Relaxed structures: I4/mmm Ba3In2O6(001) on Amm2 BaTiO3(010)

4 cells of Ba3In2O6(001) on 3 of BaTiO3(010), with [1-10] along [001]; the film is strained by +0.5% and −4.2% in the plane and +1.6% along its normal. The learned potential PET-MAD placed the film on the substrate, for up to three pairs of terminations. DFT then relaxed up to 6 Å on each side of the interface, with the rest of the substrate held and the rest of the film rigid, and the same atoms of each slab alone.

The interface (57 Ba, 24 In, 135 O and 21 Ti atoms), relaxed in r2SCAN+rVV10:
237
Lattice="0 5.6833 0 -11.9147 0 0 0 0 67.2" pbc="T T F"
O -9.931 1.417 7.69
O -5.96 1.417 7.69
O -1.988 1.417 7.69
Ba -11.912 0.006 8.749
Ba -7.94 0.006 8.749
Ba -3.968 0.006 8.749
O -7.948 3.015 8.847
O -3.977 3.015 8.847
O -0.005 3.015 8.847
Ti -9.919 2.628 8.932
Ti -5.948 2.628 8.932
Ti -1.976 2.628 8.932
O -9.932 4.432 10.233
O -5.961 4.432 10.233
O -1.989 4.432 10.233
O -9.928 1.513 10.352
O -5.957 1.513 10.352
O -1.985 1.513 10.352
O -7.946 0.065 11.682
O -3.975 0.065 11.682
O -0.003 0.065 11.682
Ba -11.912 2.854 11.732
Ba -7.94 2.854 11.732
Ba -3.969 2.854 11.732
Ti -9.923 5.599 11.679
Ti -5.951 5.599 11.679
Ti -1.98 5.599 11.679
O -9.929 1.513 13.143
O -5.957 1.513 13.143
O -1.986 1.513 13.143
O -9.929 4.354 13.096
O -5.957 4.354 13.096
O -1.986 4.354 13.096
Ba -7.943 0.007 14.536
Ba -3.972 0.007 14.536
Ba 0 0.007 14.536
Ti -9.929 2.783 14.536
Ti -5.957 2.783 14.536
Ti -1.986 2.783 14.536
O -7.943 2.919 14.536
O -3.972 2.919 14.536
O 0 2.919 14.536
O -9.929 1.513 15.93
O -5.957 1.513 15.93
O -1.986 1.513 15.93
O -9.929 4.354 15.977
O -5.957 4.354 15.977
O -1.986 4.354 15.977
O -7.943 0.078 17.37
O -3.972 0.078 17.37
O 0 0.078 17.37
Ba -7.943 2.849 17.37
Ba -3.972 2.849 17.37
Ba 0 2.849 17.37
Ti -9.929 5.625 17.37
Ti -5.957 5.625 17.37
Ti -1.986 5.625 17.37
O -9.929 1.513 18.811
O -5.957 1.513 18.811
O -1.986 1.513 18.811
O -9.929 4.354 18.765
O -5.957 4.354 18.765
O -1.986 4.354 18.765
Ba -7.943 0.007 20.205
Ba -3.972 0.007 20.205
Ba 0 0.007 20.205
Ti -9.929 2.783 20.205
Ti -5.957 2.783 20.205
Ti -1.986 2.783 20.205
O -7.943 2.919 20.205
O -3.972 2.919 20.205
O 0 2.919 20.205
O -9.922 1.511 21.586
O -5.953 1.513 21.586
O -1.982 1.55 21.575
O -9.929 4.344 21.665
O -5.942 4.34 21.664
O -1.98 4.368 21.727
Ba -7.95 2.858 22.943
O -11.892 0.101 23.032
O -3.951 0.102 23.042
Ba -3.946 2.876 23.036
Ba -0.044 2.882 23.037
Ti -10.034 5.622 23.038
Ti -5.956 5.614 23.037
O -7.893 0.058 23.071
Ti -2.042 5.622 23.158
O -9.93 1.496 24.386
O -5.931 1.495 24.401
O -1.98 1.628 24.39
O -9.983 4.437 24.509
O -5.881 4.434 24.515
O -1.978 4.489 24.592
O -7.938 3.079 25.601
Ti -9.879 2.714 25.705
Ti -6.016 2.72 25.707
Ba -7.945 0.008 25.771
Ti -1.99 2.639 25.901
O -11.89 2.987 26.014
O -3.965 2.991 26.02
Ba -11.77 0.041 26.281
Ba -4.118 0.047 26.269
O -1.983 1.246 26.979
O -9.674 1.662 27.092
O -6.197 1.687 27.111
O -8.022 3.866 28.849
O -4.652 0.031 28.886
O -11.223 0.051 28.898
O -1.977 3.422 28.978
Ba -7.94 0.702 29.139
Ba -11.04 3.103 29.138
Ba -4.775 3.09 29.127
Ba -1.972 0.374 29.467
In -7.938 3.44 30.866
In -10.905 0.318 30.963
In -4.964 0.316 30.95
O -6.431 1.893 31.027
O -9.426 1.878 31.057
In -1.972 3.255 31.066
O -3.492 1.798 31.354
O -0.457 1.802 31.364
O -3.461 4.646 31.596
O -6.454 4.725 31.646
O -0.498 4.652 31.603
O -9.426 4.715 31.664
Ba -1.98 0.416 33.308
Ba -7.939 0.478 33.263
Ba -10.905 3.223 33.261
Ba -4.97 3.224 33.254
O -9.427 1.838 35.097
O -6.448 1.839 35.097
O -3.469 1.838 35.097
O -0.49 1.839 35.097
O -9.426 4.68 35.097
O -6.448 4.679 35.097
O -3.469 4.68 35.097
O -0.491 4.679 35.097
In -10.916 0.417 35.517
In -4.959 0.417 35.517
In -7.938 3.258 35.517
In -1.98 3.258 35.517
Ba -7.938 0.418 37.285
Ba -1.981 0.418 37.285
Ba -10.917 3.259 37.285
Ba -4.96 3.259 37.285
O -10.918 0.416 37.615
O -4.961 0.416 37.615
O -7.94 3.258 37.615
O -1.982 3.258 37.615
O -7.938 0.414 39.863
O -1.981 0.414 39.863
O -10.917 3.256 39.863
O -4.96 3.256 39.863
Ba -10.917 0.418 40.193
Ba -4.96 0.418 40.193
Ba -7.938 3.259 40.193
Ba -1.981 3.259 40.193
In -7.938 0.416 41.961
In -1.981 0.416 41.961
In -10.917 3.258 41.961
In -4.959 3.258 41.961
O -9.426 1.838 42.381
O -6.45 1.838 42.382
O -3.469 1.838 42.381
O -0.492 1.838 42.382
O -9.428 4.68 42.382
O -6.448 4.679 42.381
O -3.471 4.68 42.382
O -0.49 4.679 42.381
Ba -10.918 0.418 44.209
Ba -4.96 0.418 44.209
Ba -7.939 3.259 44.209
Ba -1.982 3.259 44.209
O -9.426 1.839 46.038
O -6.448 1.838 46.039
O -3.469 1.839 46.038
O -0.491 1.838 46.039
O -9.427 4.679 46.039
O -6.448 4.68 46.038
O -3.469 4.679 46.039
O -0.49 4.68 46.038
In -7.938 0.417 46.459
In -1.98 0.417 46.459
In -10.916 3.258 46.459
In -4.959 3.258 46.459
Ba -10.917 0.418 48.226
Ba -4.96 0.418 48.226
Ba -7.938 3.259 48.226
Ba -1.981 3.259 48.226
O -7.94 0.416 48.556
O -1.982 0.416 48.556
O -10.918 3.258 48.556
O -4.961 3.258 48.556
O -10.917 0.414 50.805
O -4.96 0.414 50.805
O -7.938 3.256 50.805
O -1.981 3.256 50.805
Ba -7.938 0.418 51.135
Ba -1.981 0.418 51.135
Ba -10.917 3.259 51.135
Ba -4.96 3.259 51.135
In -10.917 0.416 52.902
In -4.959 0.416 52.902
In -7.938 3.258 52.902
In -1.981 3.258 52.902
O -9.428 1.838 53.323
O -6.448 1.838 53.322
O -3.471 1.838 53.323
O -0.49 1.838 53.322
O -9.426 4.679 53.322
O -6.45 4.68 53.323
O -3.469 4.679 53.322
O -0.492 4.68 53.323
Ba -7.939 0.417 55.156
Ba -1.982 0.417 55.156
Ba -10.918 3.259 55.156
Ba -4.961 3.259 55.156
O -9.424 1.839 56.984
O -6.449 1.837 56.987
O -3.467 1.839 56.984
O -0.492 1.837 56.987
O -9.428 4.679 56.987
O -6.445 4.681 56.984
O -3.47 4.679 56.987
O -0.488 4.681 56.984
In -10.914 0.42 57.41
In -4.956 0.42 57.41
In -7.935 3.262 57.41
In -1.978 3.262 57.41
Ba -7.934 0.419 59.178
Ba -1.976 0.419 59.178
Ba -10.912 3.26 59.178
Ba -4.955 3.26 59.178
O -10.916 0.422 59.482
O -4.959 0.422 59.482
O -7.938 3.264 59.482
O -1.98 3.264 59.482

The strained slab of I4/mmm Ba3In2O6(001) alone (36 Ba, 24 In and 72 O atoms), relaxed in r2SCAN+rVV10:
132
Lattice="0 5.6833 0 -11.9147 0 0 0 0 44.8" pbc="T T F"
O -11.028 0.404 7.146
O -5.08 0.436 7.143
O -1.845 3.247 7.145
O -7.81 3.278 7.146
Ba -7.883 0.419 7.447
Ba -1.919 0.42 7.449
Ba -10.963 3.263 7.446
Ba -5.007 3.265 7.446
In -10.912 0.417 9.211
In -4.957 0.425 9.207
In -7.929 3.264 9.21
In -1.971 3.258 9.209
O -9.419 1.839 9.592
O -3.463 1.84 9.613
O -9.422 4.68 9.614
O -3.465 4.682 9.583
O -6.443 1.845 9.664
O -0.485 1.835 9.661
O -6.442 4.687 9.66
O -0.486 4.679 9.661
Ba -7.934 0.42 11.463
Ba -1.978 0.417 11.463
Ba -10.909 3.258 11.462
Ba -4.952 3.263 11.461
O -9.423 1.838 13.288
O -6.444 1.838 13.287
O -3.466 1.838 13.288
O -0.487 1.838 13.287
O -9.423 4.68 13.287
O -6.444 4.679 13.288
O -3.465 4.68 13.287
O -0.487 4.679 13.288
In -10.913 0.416 13.708
In -4.955 0.416 13.708
In -7.934 3.258 13.708
In -1.976 3.258 13.708
Ba -7.935 0.418 15.476
Ba -1.977 0.418 15.476
Ba -10.913 3.259 15.476
Ba -4.956 3.259 15.476
O -10.915 0.416 15.806
O -4.957 0.416 15.806
O -7.936 3.258 15.806
O -1.979 3.258 15.806
O -7.935 0.414 18.054
O -1.977 0.414 18.054
O -10.913 3.256 18.054
O -4.956 3.256 18.054
Ba -10.913 0.417 18.384
Ba -4.956 0.417 18.384
Ba -7.935 3.259 18.384
Ba -1.977 3.259 18.384
In -7.934 0.416 20.151
In -1.977 0.416 20.151
In -10.913 3.257 20.151
In -4.956 3.257 20.151
O -9.422 1.838 20.572
O -6.446 1.838 20.573
O -3.465 1.838 20.572
O -0.488 1.838 20.573
O -9.425 4.68 20.573
O -6.444 4.679 20.572
O -3.467 4.68 20.573
O -0.487 4.679 20.572
Ba -10.914 0.417 22.4
Ba -4.957 0.417 22.4
Ba -7.935 3.259 22.4
Ba -1.978 3.259 22.4
O -9.423 1.838 24.229
O -6.444 1.838 24.23
O -3.465 1.838 24.229
O -0.487 1.838 24.23
O -9.423 4.679 24.23
O -6.444 4.68 24.229
O -3.466 4.679 24.23
O -0.487 4.68 24.229
In -7.934 0.416 24.649
In -1.976 0.416 24.649
In -10.913 3.258 24.649
In -4.955 3.258 24.649
Ba -10.913 0.418 26.417
Ba -4.956 0.418 26.417
Ba -7.935 3.259 26.417
Ba -1.977 3.259 26.417
O -7.936 0.416 26.747
O -1.979 0.416 26.747
O -10.915 3.258 26.747
O -4.957 3.258 26.747
O -10.913 0.414 28.995
O -4.956 0.414 28.995
O -7.935 3.256 28.995
O -1.977 3.256 28.995
Ba -7.935 0.417 29.325
Ba -1.977 0.417 29.325
Ba -10.913 3.259 29.325
Ba -4.956 3.259 29.325
In -10.913 0.416 31.092
In -4.956 0.416 31.092
In -7.934 3.257 31.092
In -1.977 3.257 31.092
O -9.425 1.838 31.514
O -6.444 1.838 31.513
O -3.467 1.838 31.514
O -0.487 1.838 31.513
O -9.422 4.679 31.513
O -6.446 4.68 31.514
O -3.465 4.679 31.513
O -0.488 4.68 31.514
Ba -7.936 0.417 33.347
Ba -1.978 0.417 33.347
Ba -10.914 3.259 33.347
Ba -4.957 3.259 33.347
O -9.42 1.839 35.175
O -6.445 1.837 35.178
O -3.463 1.839 35.175
O -0.488 1.837 35.178
O -9.424 4.679 35.178
O -6.442 4.681 35.175
O -3.467 4.679 35.178
O -0.484 4.681 35.175
In -10.91 0.42 35.6
In -4.953 0.42 35.6
In -7.931 3.261 35.6
In -1.974 3.261 35.6
Ba -7.93 0.419 37.369
Ba -1.973 0.419 37.369
Ba -10.909 3.26 37.369
Ba -4.951 3.26 37.369
O -10.912 0.422 37.673
O -4.955 0.422 37.673
O -7.934 3.264 37.673
O -1.976 3.264 37.673
